Relaxed crystal structures

U2N2Se (P-3m1), relaxed in r2SCAN:
{"group": "P-3m1", "cell": {"a": 3.841, "c": 7.009}, "sites": [["U", "2d", "1/3", "2/3", 0.2975], ["N", "2d", "1/3", "2/3", 0.6263], ["Se", "1a", 0, 0, 0]]}

U3N2S (P-3m1), relaxed in r2SCAN:
{"group": "P-3m1", "cell": {"a": 3.489, "c": 9.544}, "sites": [["U", "1a", 0, 0, 0], ["N", "2d", "1/3", "2/3", 0.1499], ["U", "2d", "2/3", "1/3", 0.3037], ["S", "1b", 0, 0, 0.5]]}

U2B2N (R-3m), relaxed in r2SCAN:
{"group": "R-3m", "cell": {"a": 3.153, "c": 21.467}, "sites": [["U", "6c", 0, 0, 0.4069], ["B", "6c", 0, 0, 0.167], ["N", "3a", 0, 0, 0]]}

U2B2N (P-6m2), relaxed in r2SCAN:
{"group": "P-6m2", "cell": {"a": 3.148, "c": 7.213}, "sites": [["U", "2g", 0, 0, 0.227], ["B", "1d", "1/3", "2/3", 0.5], ["B", "1f", "2/3", "1/3", 0.5], ["N", "1c", "1/3", "2/3", 0]]}
